Relaxed structures from a DFT study of the reaction In(CH3)2* → InCH3* + CH3* (decomposition of an adsorbed fragment; the group's CH3 moves to a surface Ge atom that is three or more bonds from its site, and its In atom bonds to a surface Ge atom that is two bonds from its site) at the two atoms of one dimer (Ge-In(CH3)2 and Ge-CH3) on otherwise clean Si(001)-2×1, with its top layer of Ge

They can include metastable forms and reference structures, such as a clean host or a free molecule. Learned potentials proposed many of the starting structures, and made any amorphous part.

A slab (C3Ge16H41InSi96), relaxed in r2SCAN+rVV10 with the first 64 atoms held:
157
Lattice="15.3748 0 0 0 15.3748 0 0 0 25" pbc="T T F"
H 1.922 0.789 6
H 5.766 0.789 6
H 9.609 0.789 6
H 13.453 0.789 6
H 1.922 3.055 6
H 5.766 3.055 6
H 9.609 3.055 6
H 13.453 3.055 6
H 1.922 4.633 6
H 5.766 4.633 6
H 9.609 4.633 6
H 13.453 4.633 6
H 1.922 6.899 6
H 5.766 6.899 6
H 9.609 6.899 6
H 13.453 6.899 6
H 1.922 8.476 6
H 5.766 8.476 6
H 9.609 8.476 6
H 13.453 8.476 6
H 1.922 10.742 6
H 5.766 10.742 6
H 9.609 10.742 6
H 13.453 10.742 6
H 1.922 12.32 6
H 5.766 12.32 6
H 9.609 12.32 6
H 13.453 12.32 6
H 1.922 14.586 6
H 5.766 14.586 6
H 9.609 14.586 6
H 13.453 14.586 6
Si 1.922 1.922 6.968
Si 5.766 1.922 6.968
Si 9.609 1.922 6.968
Si 13.453 1.922 6.968
Si 1.922 5.766 6.968
Si 5.766 5.766 6.968
Si 9.609 5.766 6.968
Si 13.453 5.766 6.968
Si 1.922 9.609 6.968
Si 5.766 9.609 6.968
Si 9.609 9.609 6.968
Si 13.453 9.609 6.968
Si 1.922 13.453 6.968
Si 5.766 13.453 6.968
Si 9.609 13.453 6.968
Si 13.453 13.453 6.968
Si 0 1.922 8.327
Si 3.844 1.922 8.327
Si 7.687 1.922 8.327
Si 11.531 1.922 8.327
Si 0 5.766 8.327
Si 3.844 5.766 8.327
Si 7.687 5.766 8.327
Si 11.531 5.766 8.327
Si 0 9.609 8.327
Si 3.844 9.609 8.327
Si 7.687 9.609 8.327
Si 11.531 9.609 8.327
Si 0 13.453 8.327
Si 3.844 13.453 8.327
Si 7.687 13.453 8.327
Si 11.531 13.453 8.327
Si 3.895 0 9.684
Si 7.678 0 9.685
Si 11.583 0 9.685
Si 15.36 0 9.689
Si 3.859 3.843 9.682
Si 7.645 3.841 9.682
Si 11.547 3.842 9.684
Si 15.319 3.845 9.688
Si 3.895 7.687 9.681
Si 7.669 7.687 9.676
Si 11.577 7.687 9.681
Si 15.353 7.688 9.686
Si 3.858 11.532 9.682
Si 7.645 11.533 9.682
Si 11.546 11.532 9.685
Si 15.318 11.53 9.688
Si 9.627 7.687 10.949
Si 1.947 0.001 10.968
Si 9.636 -0.001 10.967
Si 1.898 3.841 10.96
Si 9.596 3.843 10.966
Si 1.941 7.689 10.956
Si 1.897 11.535 10.96
Si 9.594 11.528 10.967
Si 5.791 0.001 11.116
Si 13.475 0 11.127
Si 5.745 3.839 11.108
Si 13.425 3.85 11.133
Si 5.787 7.687 11.112
Si 13.466 7.688 11.125
Si 5.745 11.535 11.108
Si 13.423 11.525 11.133
Si 1.921 1.925 12.305
Si 9.606 1.921 12.305
Si 1.918 5.768 12.29
Si 9.569 5.769 12.276
Si 1.916 9.61 12.29
Si 9.565 9.602 12.279
Si 1.919 13.452 12.304
Si 9.604 13.452 12.303
Si 5.768 1.922 12.509
Si 13.445 1.924 12.526
Si 5.795 5.755 12.496
Si 13.445 5.781 12.538
Si 5.793 9.619 12.495
Si 13.442 9.595 12.539
Si 5.767 13.454 12.508
Si 13.443 13.451 12.528
Si 3.79 5.873 13.745
Si 3.79 9.505 13.746
Si 3.777 1.795 13.792
Si 11.45 1.783 13.808
Si 7.755 2.048 13.796
Si 0.071 2.051 13.798
Si 0.088 5.642 13.808
Si 7.781 5.721 13.772
Si 11.405 5.831 13.776
Si 11.401 9.544 13.778
Si 7.777 9.648 13.778
Si 0.085 9.733 13.808
Si 0.07 13.325 13.797
Si 7.753 13.326 13.793
Si 3.775 13.584 13.791
Si 11.446 13.59 13.809
Ge 0.936 0 14.605
Ge 8.609 -0.001 14.61
Ge 2.92 3.844 14.608
Ge 10.518 3.801 14.611
Ge 0.967 7.689 14.643
Ge 2.919 11.534 14.605
Ge 10.512 11.573 14.615
Ge 8.108 7.681 15.107
Ge 10.65 7.686 15.133
Ge 3.401 7.689 15.319
Ge 3.32 0.001 15.402
Ge 10.993 0 15.419
Ge 0.536 3.842 15.413
Ge 8.151 3.88 15.365
Ge 0.535 11.534 15.412
Ge 8.144 11.495 15.362
H 5.386 5.02 16.714
H 12.567 7.691 16.821
C 11.481 7.687 16.917
In 6.194 7.611 17.024
H 11.169 6.796 17.461
H 11.161 8.574 17.463
C 5.604 5.607 17.608
H 6.375 10.291 17.615
H 4.694 9.74 17.818
C 5.741 9.494 17.997
H 6.413 5.113 18.147
H 4.714 5.658 18.235
H 5.896 9.391 19.073

A slab (C3Ge16H41InSi96), relaxed in r2SCAN+rVV10 with the first 64 atoms held:
157
Lattice="15.3748 0 0 0 15.3748 0 0 0 25" pbc="T T F"
H 1.922 0.789 6
H 5.766 0.789 6
H 9.609 0.789 6
H 13.453 0.789 6
H 1.922 3.055 6
H 5.766 3.055 6
H 9.609 3.055 6
H 13.453 3.055 6
H 1.922 4.633 6
H 5.766 4.633 6
H 9.609 4.633 6
H 13.453 4.633 6
H 1.922 6.899 6
H 5.766 6.899 6
H 9.609 6.899 6
H 13.453 6.899 6
H 1.922 8.476 6
H 5.766 8.476 6
H 9.609 8.476 6
H 13.453 8.476 6
H 1.922 10.742 6
H 5.766 10.742 6
H 9.609 10.742 6
H 13.453 10.742 6
H 1.922 12.32 6
H 5.766 12.32 6
H 9.609 12.32 6
H 13.453 12.32 6
H 1.922 14.586 6
H 5.766 14.586 6
H 9.609 14.586 6
H 13.453 14.586 6
Si 1.922 1.922 6.968
Si 5.766 1.922 6.968
Si 9.609 1.922 6.968
Si 13.453 1.922 6.968
Si 1.922 5.766 6.968
Si 5.766 5.766 6.968
Si 9.609 5.766 6.968
Si 13.453 5.766 6.968
Si 1.922 9.609 6.968
Si 5.766 9.609 6.968
Si 9.609 9.609 6.968
Si 13.453 9.609 6.968
Si 1.922 13.453 6.968
Si 5.766 13.453 6.968
Si 9.609 13.453 6.968
Si 13.453 13.453 6.968
Si 0 1.922 8.327
Si 3.844 1.922 8.327
Si 7.687 1.922 8.327
Si 11.531 1.922 8.327
Si 0 5.766 8.327
Si 3.844 5.766 8.327
Si 7.687 5.766 8.327
Si 11.531 5.766 8.327
Si 0 9.609 8.327
Si 3.844 9.609 8.327
Si 7.687 9.609 8.327
Si 11.531 9.609 8.327
Si 0 13.453 8.327
Si 3.844 13.453 8.327
Si 7.687 13.453 8.327
Si 11.531 13.453 8.327
Si 3.859 0 9.687
Si 7.638 0 9.686
Si 11.543 0 9.687
Si 15.323 0 9.685
Si 3.892 3.843 9.685
Si 7.675 3.841 9.682
Si 11.577 3.843 9.688
Si 15.355 3.843 9.685
Si 3.856 7.686 9.683
Si 7.644 7.687 9.681
Si 11.552 7.686 9.681
Si 15.32 7.687 9.685
Si 3.892 11.532 9.682
Si 7.676 11.534 9.679
Si 11.584 11.533 9.683
Si 15.357 11.532 9.683
Si 1.899 0 10.965
Si 9.585 0 10.972
Si 1.94 3.843 10.962
Si 9.625 3.846 10.969
Si 1.896 7.687 10.961
Si 9.595 7.684 10.956
Si 1.941 11.532 10.96
Si 9.631 11.535 10.957
Si 5.745 -0.001 11.124
Si 13.429 0 11.122
Si 5.791 3.838 11.116
Si 13.473 3.849 11.126
Si 5.747 7.684 11.109
Si 13.43 7.687 11.128
Si 5.791 11.536 11.11
Si 13.477 11.527 11.123
Si 1.923 1.923 12.302
Si 9.613 1.923 12.308
Si 1.916 5.764 12.297
Si 9.637 5.767 12.291
Si 1.924 9.611 12.293
Si 9.666 9.613 12.27
Si 9.615 13.45 12.306
Si 1.924 13.452 12.3
Si 5.772 1.921 12.522
Si 13.453 1.923 12.518
Si 5.757 5.764 12.505
Si 13.433 5.766 12.531
Si 5.765 9.609 12.494
Si 13.442 9.611 12.526
Si 5.772 13.449 12.519
Si 13.456 13.451 12.516
Si 7.793 9.528 13.715
Si 0.075 1.794 13.796
Si 7.765 1.78 13.807
Si 3.773 2.051 13.793
Si 11.461 2.051 13.802
Si 3.763 5.634 13.78
Si 11.425 5.695 13.803
Si 7.768 5.817 13.757
Si 0.068 5.897 13.792
Si 0.076 9.475 13.789
Si 3.77 9.735 13.774
Si 11.438 9.691 13.796
Si 3.775 13.323 13.792
Si 11.464 13.324 13.799
Si 0.078 13.578 13.795
Si 7.766 13.575 13.804
Ge 2.911 -0.001 14.603
Ge 0.937 3.848 14.604
Ge 8.675 3.804 14.626
Ge 2.923 7.686 14.619
Ge 0.939 11.523 14.603
Ge 8.673 11.544 14.613
Ge 10.604 15.373 14.609
Ge 10.947 7.699 15.028
Ge 8.434 7.66 15.133
Ge 3.324 3.847 15.403
Ge 11.049 3.862 15.396
Ge 0.53 7.687 15.412
Ge 3.328 11.522 15.396
Ge 11.049 11.515 15.393
Ge 0.53 15.373 15.406
Ge 8.22 15.362 15.415
H 4.739 7.077 16.553
H 12.749 7.717 16.818
C 11.659 7.7 16.861
H 4.189 8.761 16.901
In 6.898 8.711 16.956
C 4.875 7.957 17.185
H 11.336 6.801 17.385
H 11.309 8.584 17.393
H 7.106 11.356 17.616
H 8.722 10.626 17.763
C 7.66 10.478 17.953
H 4.669 7.684 18.221
H 7.496 10.37 19.026

A slab (C3Ge16H41InSi96), relaxed in r2SCAN+rVV10 with the first 64 atoms held:
157
Lattice="15.3748 0 0 0 15.3748 0 0 0 27.5" pbc="T T F"
H 1.922 0.789 6
H 5.766 0.789 6
H 9.609 0.789 6
H 13.453 0.789 6
H 1.922 3.055 6
H 5.766 3.055 6
H 9.609 3.055 6
H 13.453 3.055 6
H 1.922 4.633 6
H 5.766 4.633 6
H 9.609 4.633 6
H 13.453 4.633 6
H 1.922 6.899 6
H 5.766 6.899 6
H 9.609 6.899 6
H 13.453 6.899 6
H 1.922 8.476 6
H 5.766 8.476 6
H 9.609 8.476 6
H 13.453 8.476 6
H 1.922 10.742 6
H 5.766 10.742 6
H 9.609 10.742 6
H 13.453 10.742 6
H 1.922 12.32 6
H 5.766 12.32 6
H 9.609 12.32 6
H 13.453 12.32 6
H 1.922 14.586 6
H 5.766 14.586 6
H 9.609 14.586 6
H 13.453 14.586 6
Si 1.922 1.922 6.968
Si 5.766 1.922 6.968
Si 9.609 1.922 6.968
Si 13.453 1.922 6.968
Si 1.922 5.766 6.968
Si 5.766 5.766 6.968
Si 9.609 5.766 6.968
Si 13.453 5.766 6.968
Si 1.922 9.609 6.968
Si 5.766 9.609 6.968
Si 9.609 9.609 6.968
Si 13.453 9.609 6.968
Si 1.922 13.453 6.968
Si 5.766 13.453 6.968
Si 9.609 13.453 6.968
Si 13.453 13.453 6.968
Si 0 1.922 8.327
Si 3.844 1.922 8.327
Si 7.687 1.922 8.327
Si 11.531 1.922 8.327
Si 0 5.766 8.327
Si 3.844 5.766 8.327
Si 7.687 5.766 8.327
Si 11.531 5.766 8.327
Si 0 9.609 8.327
Si 3.844 9.609 8.327
Si 7.687 9.609 8.327
Si 11.531 9.609 8.327
Si 0 13.453 8.327
Si 3.844 13.453 8.327
Si 7.687 13.453 8.327
Si 11.531 13.453 8.327
Si 3.859 0 9.686
Si 7.638 0 9.686
Si 11.544 -0.001 9.687
Si 15.324 0 9.685
Si 3.891 3.843 9.685
Si 7.675 3.841 9.682
Si 11.578 3.843 9.687
Si 15.355 3.843 9.685
Si 3.856 7.687 9.683
Si 7.644 7.687 9.681
Si 11.552 7.687 9.681
Si 15.32 7.687 9.685
Si 3.892 11.532 9.682
Si 7.675 11.534 9.679
Si 11.584 11.533 9.683
Si 15.357 11.532 9.684
Si 1.9 0 10.966
Si 9.586 0 10.971
Si 1.939 3.843 10.962
Si 9.626 3.847 10.967
Si 1.897 7.687 10.961
Si 9.594 7.686 10.957
Si 1.942 11.533 10.961
Si 9.631 11.536 10.957
Si 5.744 -0.001 11.123
Si 13.429 0 11.123
Si 5.791 3.837 11.115
Si 13.473 3.849 11.126
Si 5.746 7.684 11.109
Si 13.43 7.687 11.128
Si 5.791 11.536 11.11
Si 13.477 11.527 11.124
Si 1.923 1.923 12.302
Si 9.614 1.924 12.305
Si 1.915 5.764 12.296
Si 9.639 5.767 12.29
Si 1.923 9.611 12.293
Si 9.666 9.615 12.27
Si 1.926 13.452 12.302
Si 9.615 13.45 12.306
Si 5.771 1.921 12.521
Si 13.454 1.923 12.518
Si 5.756 5.763 12.505
Si 13.433 5.766 12.531
Si 5.763 9.609 12.494
Si 13.442 9.611 12.527
Si 5.772 13.449 12.518
Si 13.457 13.451 12.517
Si 7.792 9.529 13.716
Si 0.076 1.794 13.796
Si 7.767 1.781 13.803
Si 3.773 2.051 13.794
Si 11.462 2.051 13.801
Si 3.761 5.631 13.779
Si 11.425 5.696 13.804
Si 7.768 5.816 13.754
Si 0.068 5.895 13.792
Si 0.076 9.475 13.79
Si 3.769 9.733 13.775
Si 11.437 9.692 13.797
Si 3.777 13.321 13.794
Si 11.465 13.324 13.8
Si 0.079 13.576 13.796
Si 7.766 13.575 13.803
Ge 10.603 -0.001 14.607
Ge 0.935 3.847 14.606
Ge 8.677 3.804 14.623
Ge 2.921 7.683 14.619
Ge 0.941 11.522 14.606
Ge 8.671 11.544 14.615
Ge 2.912 15.373 14.604
Ge 10.945 7.7 15.028
Ge 8.43 7.66 15.129
Ge 3.321 3.848 15.404
Ge 11.051 3.861 15.397
Ge 0.529 7.686 15.412
Ge 3.331 11.521 15.397
Ge 11.049 11.516 15.394
Ge 0.531 15.373 15.406
Ge 8.219 15.365 15.411
H 4.732 7.011 16.561
H 12.742 7.72 16.822
C 11.652 7.708 16.863
H 4.169 8.69 16.911
In 6.879 8.671 16.962
C 4.863 7.893 17.192
H 11.323 6.814 17.392
H 11.304 8.597 17.39
H 7.055 11.308 17.651
H 8.682 10.597 17.776
C 7.624 10.435 17.975
H 4.662 7.617 18.228
H 7.474 10.315 19.049

A slab (C3Ge16H41InSi96), relaxed in r2SCAN+rVV10 with the first 64 atoms held:
157
Lattice="15.3748 0 0 0 15.3748 0 0 0 27.5" pbc="T T F"
H 1.922 0.789 6
H 5.766 0.789 6
H 9.609 0.789 6
H 13.453 0.789 6
H 1.922 3.055 6
H 5.766 3.055 6
H 9.609 3.055 6
H 13.453 3.055 6
H 1.922 4.633 6
H 5.766 4.633 6
H 9.609 4.633 6
H 13.453 4.633 6
H 1.922 6.899 6
H 5.766 6.899 6
H 9.609 6.899 6
H 13.453 6.899 6
H 1.922 8.476 6
H 5.766 8.476 6
H 9.609 8.476 6
H 13.453 8.476 6
H 1.922 10.742 6
H 5.766 10.742 6
H 9.609 10.742 6
H 13.453 10.742 6
H 1.922 12.32 6
H 5.766 12.32 6
H 9.609 12.32 6
H 13.453 12.32 6
H 1.922 14.586 6
H 5.766 14.586 6
H 9.609 14.586 6
H 13.453 14.586 6
Si 1.922 1.922 6.968
Si 5.766 1.922 6.968
Si 9.609 1.922 6.968
Si 13.453 1.922 6.968
Si 1.922 5.766 6.968
Si 5.766 5.766 6.968
Si 9.609 5.766 6.968
Si 13.453 5.766 6.968
Si 1.922 9.609 6.968
Si 5.766 9.609 6.968
Si 9.609 9.609 6.968
Si 13.453 9.609 6.968
Si 1.922 13.453 6.968
Si 5.766 13.453 6.968
Si 9.609 13.453 6.968
Si 13.453 13.453 6.968
Si 0 1.922 8.327
Si 3.844 1.922 8.327
Si 7.687 1.922 8.327
Si 11.531 1.922 8.327
Si 0 5.766 8.327
Si 3.844 5.766 8.327
Si 7.687 5.766 8.327
Si 11.531 5.766 8.327
Si 0 9.609 8.327
Si 3.844 9.609 8.327
Si 7.687 9.609 8.327
Si 11.531 9.609 8.327
Si 0 13.453 8.327
Si 3.844 13.453 8.327
Si 7.687 13.453 8.327
Si 11.531 13.453 8.327
Si 3.859 0 9.687
Si 7.639 0 9.686
Si 11.543 -0.001 9.687
Si 15.323 0 9.685
Si 3.892 3.843 9.685
Si 7.674 3.841 9.682
Si 11.577 3.843 9.688
Si 15.354 3.843 9.685
Si 3.856 7.686 9.683
Si 7.644 7.687 9.681
Si 11.553 7.686 9.68
Si 15.319 7.687 9.685
Si 3.892 11.532 9.682
Si 7.676 11.534 9.679
Si 11.584 11.533 9.683
Si 15.358 11.531 9.685
Si 1.899 -0.001 10.965
Si 9.586 0 10.972
Si 1.939 3.841 10.961
Si 9.625 3.847 10.969
Si 1.896 7.686 10.96
Si 9.595 7.684 10.955
Si 1.943 11.531 10.962
Si 9.631 11.536 10.956
Si 5.745 0 11.124
Si 13.429 0 11.123
Si 5.791 3.838 11.115
Si 13.471 3.849 11.127
Si 5.747 7.684 11.109
Si 13.429 7.687 11.128
Si 5.791 11.537 11.11
Si 13.476 11.527 11.124
Si 1.923 1.921 12.301
Si 9.613 1.924 12.307
Si 1.913 5.762 12.294
Si 9.636 5.768 12.291
Si 1.924 9.609 12.295
Si 9.668 9.613 12.267
Si 9.615 13.45 12.306
Si 1.926 13.451 12.302
Si 5.771 1.922 12.522
Si 13.453 1.923 12.518
Si 5.757 5.763 12.505
Si 13.43 5.766 12.532
Si 5.764 9.609 12.493
Si 13.441 9.611 12.527
Si 5.773 13.45 12.518
Si 13.456 13.451 12.517
Si 7.795 9.53 13.709
Si 0.075 1.793 13.795
Si 7.766 1.782 13.805
Si 3.773 2.052 13.794
Si 11.461 2.052 13.802
Si 3.759 5.63 13.774
Si 11.422 5.697 13.805
Si 7.768 5.819 13.757
Si 0.066 5.895 13.791
Si 0.075 9.475 13.79
Si 3.772 9.734 13.777
Si 11.436 9.692 13.797
Si 3.777 13.323 13.793
Si 11.463 13.325 13.8
Si 0.078 13.577 13.796
Si 7.766 13.577 13.803
Ge 2.911 -0.001 14.604
Ge 10.603 0 14.609
Ge 0.935 3.847 14.602
Ge 8.675 3.806 14.627
Ge 2.92 7.683 14.616
Ge 0.941 11.523 14.604
Ge 8.671 11.546 14.611
Ge 10.943 7.702 15.03
Ge 8.427 7.666 15.133
Ge 3.321 3.85 15.401
Ge 11.049 3.862 15.397
Ge 0.529 7.685 15.411
Ge 3.331 11.522 15.397
Ge 11.046 11.515 15.394
Ge 0.53 15.372 15.405
Ge 8.219 15.365 15.414
H 4.728 6.994 16.527
H 12.742 7.696 16.823
C 11.651 7.708 16.864
In 6.847 8.682 16.939
H 4.132 8.641 16.963
C 4.855 7.852 17.188
H 11.304 6.824 17.399
H 11.323 8.608 17.384
H 6.97 11.354 17.469
H 8.586 10.668 17.763
C 7.517 10.509 17.893
H 4.692 7.526 18.217
H 7.285 10.461 18.958

A slab (C3Ge16H41InSi96), relaxed in r2SCAN+rVV10 with the first 64 atoms held:
157
Lattice="15.3748 0 0 0 15.3748 0 0 0 27.5" pbc="T T F"
H 1.922 0.789 6
H 5.766 0.789 6
H 9.609 0.789 6
H 13.453 0.789 6
H 1.922 3.055 6
H 5.766 3.055 6
H 9.609 3.055 6
H 13.453 3.055 6
H 1.922 4.633 6
H 5.766 4.633 6
H 9.609 4.633 6
H 13.453 4.633 6
H 1.922 6.899 6
H 5.766 6.899 6
H 9.609 6.899 6
H 13.453 6.899 6
H 1.922 8.476 6
H 5.766 8.476 6
H 9.609 8.476 6
H 13.453 8.476 6
H 1.922 10.742 6
H 5.766 10.742 6
H 9.609 10.742 6
H 13.453 10.742 6
H 1.922 12.32 6
H 5.766 12.32 6
H 9.609 12.32 6
H 13.453 12.32 6
H 1.922 14.586 6
H 5.766 14.586 6
H 9.609 14.586 6
H 13.453 14.586 6
Si 1.922 1.922 6.968
Si 5.766 1.922 6.968
Si 9.609 1.922 6.968
Si 13.453 1.922 6.968
Si 1.922 5.766 6.968
Si 5.766 5.766 6.968
Si 9.609 5.766 6.968
Si 13.453 5.766 6.968
Si 1.922 9.609 6.968
Si 5.766 9.609 6.968
Si 9.609 9.609 6.968
Si 13.453 9.609 6.968
Si 1.922 13.453 6.968
Si 5.766 13.453 6.968
Si 9.609 13.453 6.968
Si 13.453 13.453 6.968
Si 0 1.922 8.327
Si 3.844 1.922 8.327
Si 7.687 1.922 8.327
Si 11.531 1.922 8.327
Si 0 5.766 8.327
Si 3.844 5.766 8.327
Si 7.687 5.766 8.327
Si 11.531 5.766 8.327
Si 0 9.609 8.327
Si 3.844 9.609 8.327
Si 7.687 9.609 8.327
Si 11.531 9.609 8.327
Si 0 13.453 8.327
Si 3.844 13.453 8.327
Si 7.687 13.453 8.327
Si 11.531 13.453 8.327
Si 3.866 0.003 9.688
Si 7.646 -0.001 9.695
Si 11.532 0.003 9.692
Si 15.327 0.004 9.68
Si 3.893 3.839 9.68
Si 7.677 3.837 9.683
Si 11.584 3.835 9.682
Si 15.355 3.843 9.691
Si 3.863 7.69 9.677
Si 7.657 7.695 9.69
Si 11.568 7.698 9.669
Si 15.337 7.686 9.679
Si 3.888 11.529 9.685
Si 7.655 11.53 9.677
Si 11.555 11.527 9.691
Si 15.351 11.53 9.684
Si 1.9 0.003 10.96
Si 9.589 0.026 11.006
Si 1.946 3.844 10.963
Si 9.637 3.817 10.957
Si 1.908 7.683 10.961
Si 9.632 7.694 10.954
Si 1.935 11.531 10.963
Si 9.595 11.515 10.972
Si 5.749 0.013 11.132
Si 13.428 0.027 11.107
Si 5.785 3.828 11.109
Si 13.47 3.849 11.13
Si 5.745 7.687 11.104
Si 13.446 7.67 11.107
Si 5.779 11.529 11.125
Si 13.456 11.528 11.114
Si 9.691 5.756 12.217
Si 1.912 1.922 12.301
Si 1.933 5.765 12.304
Si 1.914 9.606 12.295
Si 9.547 9.605 12.325
Si 9.532 13.437 12.292
Si 1.915 13.455 12.294
Si 9.557 1.94 12.374
Si 5.786 1.93 12.547
Si 13.424 1.93 12.536
Si 5.784 5.759 12.471
Si 13.432 5.768 12.532
Si 5.752 9.594 12.514
Si 13.468 9.596 12.495
Si 5.755 13.459 12.512
Si 13.482 13.469 12.477
Si 7.849 5.787 13.594
Si 11.474 13.523 13.722
Si 0.061 1.796 13.793
Si 3.769 2.051 13.784
Si 11.435 2.125 13.841
Si 3.801 5.632 13.782
Si 11.418 5.667 13.784
Si 0.073 5.891 13.782
Si 0.073 9.466 13.795
Si 7.724 9.515 13.828
Si 11.463 9.508 13.755
Si 3.759 9.734 13.784
Si 3.76 13.33 13.784
Si 0.074 13.59 13.795
Si 7.734 13.558 13.803
Si 7.751 1.901 13.892
Ge 2.904 0.007 14.602
Ge 10.466 0.116 14.635
Ge 0.932 3.845 14.604
Ge 2.921 7.675 14.599
Ge 0.92 11.527 14.595
Ge 10.634 11.527 14.617
Ge 8.409 3.931 15.029
Ge 10.793 7.599 15.049
Ge 8.16 11.542 15.015
Ge 8.279 7.578 15.165
Ge 0.521 0.007 15.409
Ge 8.107 0.003 15.399
Ge 3.322 3.841 15.391
Ge 10.97 3.915 15.427
Ge 0.538 7.671 15.405
Ge 3.303 11.532 15.391
In 7.123 5.573 16.659
C 11.591 7.67 16.849
H 12.679 7.675 16.769
C 7.728 11.532 16.929
H 6.641 11.52 17.028
H 4.708 6.676 17.176
H 11.279 6.787 17.406
H 11.26 8.566 17.372
H 8.14 10.639 17.397
H 8.122 12.426 17.408
C 5.361 6.08 17.818
H 4.835 5.187 18.146
H 5.664 6.682 18.674

A slab (C3Ge16H41InSi96), relaxed in r2SCAN+rVV10 with the first 64 atoms held:
157
Lattice="15.3748 0 0 0 15.3748 0 0 0 27.5" pbc="T T F"
H 1.922 0.789 6
H 5.766 0.789 6
H 9.609 0.789 6
H 13.453 0.789 6
H 1.922 3.055 6
H 5.766 3.055 6
H 9.609 3.055 6
H 13.453 3.055 6
H 1.922 4.633 6
H 5.766 4.633 6
H 9.609 4.633 6
H 13.453 4.633 6
H 1.922 6.899 6
H 5.766 6.899 6
H 9.609 6.899 6
H 13.453 6.899 6
H 1.922 8.476 6
H 5.766 8.476 6
H 9.609 8.476 6
H 13.453 8.476 6
H 1.922 10.742 6
H 5.766 10.742 6
H 9.609 10.742 6
H 13.453 10.742 6
H 1.922 12.32 6
H 5.766 12.32 6
H 9.609 12.32 6
H 13.453 12.32 6
H 1.922 14.586 6
H 5.766 14.586 6
H 9.609 14.586 6
H 13.453 14.586 6
Si 1.922 1.922 6.968
Si 5.766 1.922 6.968
Si 9.609 1.922 6.968
Si 13.453 1.922 6.968
Si 1.922 5.766 6.968
Si 5.766 5.766 6.968
Si 9.609 5.766 6.968
Si 13.453 5.766 6.968
Si 1.922 9.609 6.968
Si 5.766 9.609 6.968
Si 9.609 9.609 6.968
Si 13.453 9.609 6.968
Si 1.922 13.453 6.968
Si 5.766 13.453 6.968
Si 9.609 13.453 6.968
Si 13.453 13.453 6.968
Si 0 1.922 8.327
Si 3.844 1.922 8.327
Si 7.687 1.922 8.327
Si 11.531 1.922 8.327
Si 0 5.766 8.327
Si 3.844 5.766 8.327
Si 7.687 5.766 8.327
Si 11.531 5.766 8.327
Si 0 9.609 8.327
Si 3.844 9.609 8.327
Si 7.687 9.609 8.327
Si 11.531 9.609 8.327
Si 0 13.453 8.327
Si 3.844 13.453 8.327
Si 7.687 13.453 8.327
Si 11.531 13.453 8.327
Si 3.866 0.003 9.688
Si 7.646 -0.001 9.696
Si 11.531 0.003 9.692
Si 15.326 0.004 9.679
Si 3.893 3.839 9.68
Si 7.677 3.837 9.683
Si 11.584 3.835 9.682
Si 15.356 3.844 9.691
Si 3.863 7.69 9.677
Si 7.656 7.695 9.689
Si 11.568 7.698 9.668
Si 15.337 7.685 9.679
Si 3.888 11.53 9.685
Si 7.655 11.53 9.677
Si 11.556 11.527 9.691
Si 15.352 11.53 9.684
Si 1.899 0.002 10.959
Si 9.588 0.027 11.008
Si 1.947 3.845 10.964
Si 9.637 3.816 10.957
Si 1.909 7.683 10.962
Si 9.632 7.694 10.953
Si 1.935 11.531 10.963
Si 9.595 11.516 10.972
Si 5.749 0.012 11.132
Si 13.427 0.027 11.107
Si 5.785 3.828 11.109
Si 13.47 3.849 11.13
Si 5.745 7.686 11.104
Si 13.446 7.671 11.107
Si 5.779 11.528 11.125
Si 13.457 11.528 11.114
Si 9.692 5.756 12.216
Si 1.91 1.921 12.298
Si 1.935 5.765 12.307
Si 1.915 9.606 12.295
Si 9.549 9.606 12.323
Si 9.532 13.437 12.293
Si 1.915 13.455 12.295
Si 9.555 1.942 12.377
Si 5.786 1.93 12.547
Si 13.422 1.93 12.535
Si 5.785 5.759 12.472
Si 13.431 5.768 12.531
Si 5.753 9.593 12.514
Si 13.469 9.597 12.494
Si 5.755 13.459 12.512
Si 13.482 13.47 12.477
Si 7.85 5.788 13.594
Si 11.474 13.526 13.723
Si 0.059 1.794 13.791
Si 3.767 2.043 13.779
Si 11.434 2.128 13.843
Si 3.804 5.628 13.787
Si 11.419 5.668 13.783
Si 0.071 5.893 13.783
Si 0.074 9.466 13.795
Si 7.725 9.518 13.826
Si 11.464 9.512 13.752
Si 3.76 9.728 13.784
Si 3.761 13.325 13.785
Si 0.073 13.59 13.795
Si 7.734 13.559 13.804
Si 7.749 1.905 13.895
Ge 2.903 0.001 14.602
Ge 10.465 0.119 14.636
Ge 0.925 3.844 14.599
Ge 2.925 7.669 14.605
Ge 0.92 11.528 14.595
Ge 10.635 11.531 14.616
Ge 8.402 3.937 15.036
Ge 10.798 7.603 15.046
Ge 8.161 11.543 15.015
Ge 8.287 7.583 15.16
Ge 0.519 0.007 15.409
Ge 8.106 0.004 15.4
Ge 3.313 3.829 15.384
Ge 10.967 3.918 15.429
Ge 0.538 7.672 15.407
Ge 3.303 11.527 15.391
In 7.13 5.596 16.668
C 11.594 7.674 16.846
H 12.681 7.681 16.768
C 7.731 11.53 16.929
H 6.644 11.524 17.029
H 11.283 6.789 17.403
H 11.259 8.569 17.37
H 8.139 10.633 17.393
H 8.13 12.42 17.411
H 4.561 5.475 17.612
H 5.15 7.168 17.661
C 5.398 6.126 17.864
H 5.643 6.01 18.92
